Relaxed surfaces of K9Cs3Br4B24O40 (Cm)

Miller indices refer to the conventional cell with roughly a = 13.3 Å, b = 20.4 Å, c = 9.1 Å, beta = 118.7°. A slab's termination, or an adsorbate's site, needn't be the most stable one. Unless it was free, the lattice is the bulk crystal's, which may come from another functional.

A (021) slab (48 B, 8 Br, 6 Cs, 18 K and 80 O atoms), relaxed in r2SCAN with the first 76 atoms held:
160
Lattice="13.1505 0 0 -2.3204 13.0804 0 0 0 27.6309" pbc="T T F"
O 0.043 6.274 11.32
O 6.686 6.306 11.319
O -1.095 12.849 11.313
O 5.449 12.819 11.328
B 0.534 0.813 11.846
B 7.094 0.8 11.848
B 5.994 7.35 11.849
B -0.632 7.328 11.855
Br 3.563 4.298 12.069
Br 10.074 4.428 12.123
Br 8.953 10.64 12.146
Br 2.404 10.838 12.07
K 0.221 3.891 12.469
K 6.806 3.896 12.464
K -0.923 10.422 12.453
K 5.646 10.414 12.464
Cs 10.31 0.936 12.607
Cs 3.724 0.952 12.617
Cs 2.564 7.493 12.616
K 9.166 7.476 12.587
O 0.625 1.186 13.163
O 7.207 1.19 13.159
O -0.472 7.721 13.157
O 6.125 7.731 13.161
B 0.561 0.569 14.487
B 7.14 0.571 14.48
O -0.127 5.73 14.491
O 6.445 5.74 14.492
B -0.594 7.107 14.468
B 5.991 7.12 14.477
O -1.282 12.279 14.475
O 5.301 12.281 14.471
O 11.138 7.096 14.843
O 5.743 0.54 14.913
O 12.311 0.545 14.923
O 4.578 7.109 14.884
O 1.245 3.892 15.108
O 7.79 3.891 15.128
O 0.067 10.429 15.094
O 6.655 10.436 15.095
B 0.916 5.226 15.214
B 7.478 5.229 15.223
B -0.251 11.765 15.209
B 6.335 11.772 15.2
K 3.973 4.545 15.409
K 10.536 4.558 15.416
K 2.799 11.094 15.427
K 9.38 11.076 15.419
O 1.388 1.436 15.468
O 7.962 1.444 15.46
B 5.146 1.607 15.51
B 11.727 1.622 15.515
O 0.221 7.975 15.462
O 6.792 7.983 15.473
B 3.988 8.171 15.497
B 10.552 8.158 15.456
O 3.785 1.73 15.609
O 9.19 8.274 15.587
O 10.369 1.751 15.661
O 2.632 8.288 15.669
O 5.885 2.682 15.905
O 12.483 2.702 15.872
B 0.787 2.782 15.935
O 1.719 6.065 15.932
O 8.28 6.065 15.944
O 11.306 9.225 15.859
B -0.39 9.319 15.922
O 4.739 9.252 15.866
B 6.195 9.334 15.924
O 0.547 12.595 15.943
O 7.136 12.607 15.924
B 7.337 2.778 15.951
B 2.691 0.944 16.149
B 8.093 7.493 16.14
B 9.253 0.946 16.153
B 1.513 7.484 16.159
O 4.964 4.282 8.469
O 11.538 4.277 8.476
O 3.809 10.818 8.472
O 10.373 10.816 8.499
O 3.179 5.733 8.629
O 9.756 5.73 8.603
O 2.026 12.273 8.609
O 8.591 12.269 8.645
O -0.07 2.489 8.817
O 6.502 2.488 8.815
B 4.521 5.536 8.775
B 11.097 5.537 8.764
O 5.338 9.024 8.838
B 3.368 12.077 8.761
B 9.936 12.078 8.779
O -1.25 9.023 8.877
B -0.409 3.799 8.976
B 6.162 3.798 8.979
B -1.58 10.336 9.012
B 5.004 10.336 8.989
O 13.122 0.002 9.198
B 3.739 0.308 9.171
B 10.307 0.312 9.193
O 5.384 6.532 9.219
O 11.954 6.538 9.205
B 2.573 6.847 9.197
B 9.138 6.835 9.173
O 4.232 13.079 9.195
O 2.395 0.396 9.326
K 2.566 3.135 9.29
K 9.136 3.147 9.35
O 7.793 6.922 9.295
K 1.406 9.676 9.286
K 7.971 9.663 9.3
O 8.967 0.399 9.369
O 1.229 6.938 9.354
O 4.522 1.353 9.528
O 11.095 1.361 9.531
O 0.418 4.679 9.6
O 6.984 4.672 9.618
O 3.36 7.889 9.557
O 9.909 7.874 9.568
O -0.743 11.223 9.615
O 5.831 11.218 9.613
B 5.968 1.432 9.652
B 12.542 1.436 9.653
B 4.807 7.965 9.678
B 11.351 7.956 9.694
B 0.214 6.077 9.913
B 6.8 6.078 9.906
B -0.934 12.628 9.906
B 5.627 12.617 9.92
O -0.215 1.619 11.007
O 6.365 1.616 11.003
O 5.214 8.141 11.025
O -1.431 8.114 11.052
O 1.178 3.032 17.28
O 7.721 3.017 17.296
O 0 9.578 17.264
O 6.581 9.59 17.268
O 8.02 7.72 17.549
O 9.147 1.14 17.56
O 2.619 1.165 17.552
O 1.402 7.686 17.566
B 2.051 2.317 18.13
B 0.814 8.827 18.144
B 7.405 8.839 18.141
B 8.575 2.283 18.153
Br 4.889 5.606 18.293
Br 11.461 5.699 18.253
Br 10.283 12.236 18.279
Br 3.66 12.375 18.31
K 1.607 5.281 18.806
K 8.162 5.262 18.8
K 0.419 11.816 18.806
K 6.982 11.823 18.803
K 5.02 2.401 18.901
O 2.346 2.74 19.332
Cs 4.031 8.935 19.289
Cs 11.757 2.387 19.357
O 8.833 2.689 19.369
Cs 10.591 8.911 19.352
O 1.021 9.219 19.376
O 7.588 9.217 19.381

A (20-1) slab (48 B, 8 Br, 6 Cs, 18 K and 80 O atoms), relaxed in r2SCAN with the first 68 atoms held:
160
Lattice="13.1505 0 0 -2.7142 12.8673 0 0 0 27.8988" pbc="T T F"
B 3.352 4.133 12.042
B 9.914 4.123 12.043
B 8.553 10.545 12.035
B 1.988 10.552 12.043
Br 0.756 0.933 12.145
Br 7.267 0.852 12.261
Br -0.666 7.286 12.261
Br 5.935 7.317 12.471
K 4.024 1.149 12.739
K 10.609 1.153 12.745
K 0.294 4.175 12.739
K -1.062 10.619 12.745
K 6.857 4.165 12.75
K 2.66 7.569 12.75
K 9.242 7.578 12.761
K 5.508 10.607 12.761
O 3.04 3.748 13.327
O 9.585 3.729 13.321
O 1.67 10.148 13.321
O 8.233 10.15 13.314
O 11.498 4.214 14.65
B 3.493 4.307 14.592
B 10.043 4.292 14.586
O 10.149 10.644 14.639
B 2.127 10.712 14.586
B 8.693 10.718 14.572
O 1.75 12.12 14.65
O 8.32 12.127 14.639
O 4.945 4.241 14.677
O 3.129 5.714 14.677
O 9.662 5.699 14.664
O 3.582 10.63 14.664
O 3.623 1.236 15.531
O 10.205 1.239 15.537
O 7.045 3.744 15.54
O 0.461 3.8 15.531
O 2.21 7.666 15.54
O 8.763 7.671 15.532
O -0.894 10.241 15.537
O 5.698 10.158 15.532
Cs 7.106 0.654 15.645
B 5.684 3.621 15.639
B 12.254 3.629 15.625
B 2.37 6.309 15.639
B 8.894 6.308 15.616
Cs -0.826 7.088 15.645
B 4.336 10.005 15.616
B 10.9 10.048 15.613
B 1.022 12.739 15.625
B 7.581 12.739 15.613
Cs 0.52 0.642 15.659
K 5.722 7.055 15.654
O 2.868 3.536 15.787
O 9.442 3.542 15.797
O 1.517 9.97 15.797
O 8.096 9.982 15.791
B 3.69 2.39 16.424
B 10.27 2.395 16.428
B 1.577 4.104 16.424
B 8.139 4.1 16.426
B 2.331 8.81 16.426
B 8.897 8.822 16.415
B 0.224 10.543 16.428
B 6.795 10.526 16.415
O 8.202 5.562 16.519
O 3.75 9.173 16.519
O 10.31 9.217 16.515
O 6.89 11.991 16.515
O 5.63 0.71 8.333
O -0.467 5.656 8.333
O 6.089 5.663 8.294
O 4.285 7.127 8.294
O 10.877 7.129 8.322
O 4.73 12.115 8.322
O 12.331 0.811 8.458
O -1.752 12.233 8.458
B 4.795 5.912 8.638
B 11.39 5.917 8.679
B 3.438 12.366 8.679
B 10.092 12.443 8.774
Cs 8.239 2.072 8.998
Cs 0.327 8.49 8.998
O 4.553 2.673 9.101
O 11.115 2.693 9.142
O 1.675 5.006 9.101
O 8.224 5.125 9.112
O 3.318 9.105 9.112
O 9.866 9.111 9.102
O 0.341 11.432 9.142
O 6.878 11.534 9.102
B 4.715 1.328 9.191
B 0.327 4.887 9.191
B 6.884 4.942 9.19
B 3.415 7.755 9.19
B 10.007 7.767 9.213
Cs 6.88 8.482 9.237
B 5.534 11.394 9.213
B 11.351 1.367 9.266
B -1.005 11.388 9.266
K 1.701 2.097 9.403
O 4.084 5.035 9.441
O 9.327 11.499 9.448
O 10.665 5.041 9.466
O 2.731 11.476 9.466
O 4 0.549 10.031
B 4.841 3.748 10.031
O -0.288 4.027 10.031
O 6.267 4.076 10.028
B 2.668 5.51 10.031
O 2.695 6.973 10.028
B 10.086 10.189 10.046
B 7.888 11.972 10.046
O 10.629 0.559 10.073
B 11.423 3.759 10.058
B 9.244 5.54 10.059
O 9.314 6.997 10.084
B 3.512 10.189 10.059
O -1.647 10.516 10.073
O 4.924 10.558 10.084
B 1.32 11.953 10.058
O 9.593 9.949 11.347
O 7.755 11.439 11.347
O 4.384 3.526 11.35
O 10.982 3.552 11.383
O 2.545 5.018 11.35
O 9.101 5.002 11.351
O 3.016 9.937 11.351
O 1.209 11.479 11.383
O 5.101 2.782 16.512
O 11.681 2.799 16.514
O 1.67 5.566 16.512
O 0.328 12.008 16.514
O 3.215 2.076 17.715
O 9.799 2.079 17.718
O 1.368 3.574 17.715
O 7.948 3.575 17.725
O 1.857 8.514 17.725
O 8.437 8.517 17.717
O 0.011 10.017 17.718
O 6.592 10.013 17.717
B 2.125 2.62 18.43
B 8.701 2.612 18.431
Br 4.698 5.792 18.389
B 0.76 9.052 18.431
B 7.343 9.054 18.429
Br 11.225 5.731 18.667
Br 3.291 12.167 18.667
Br 9.877 12.178 18.678
K 5.733 2.605 19.2
K 12.3 2.605 19.225
K 1.366 6.148 19.2
K 7.937 6.152 19.191
K 4.381 9.036 19.191
K 10.929 9.032 19.218
K 0.01 12.573 19.225
K 6.582 12.558 19.218
O 1.786 2.202 19.617
O 8.352 2.175 19.608
O 0.404 8.621 19.608
O 7.001 8.631 19.614
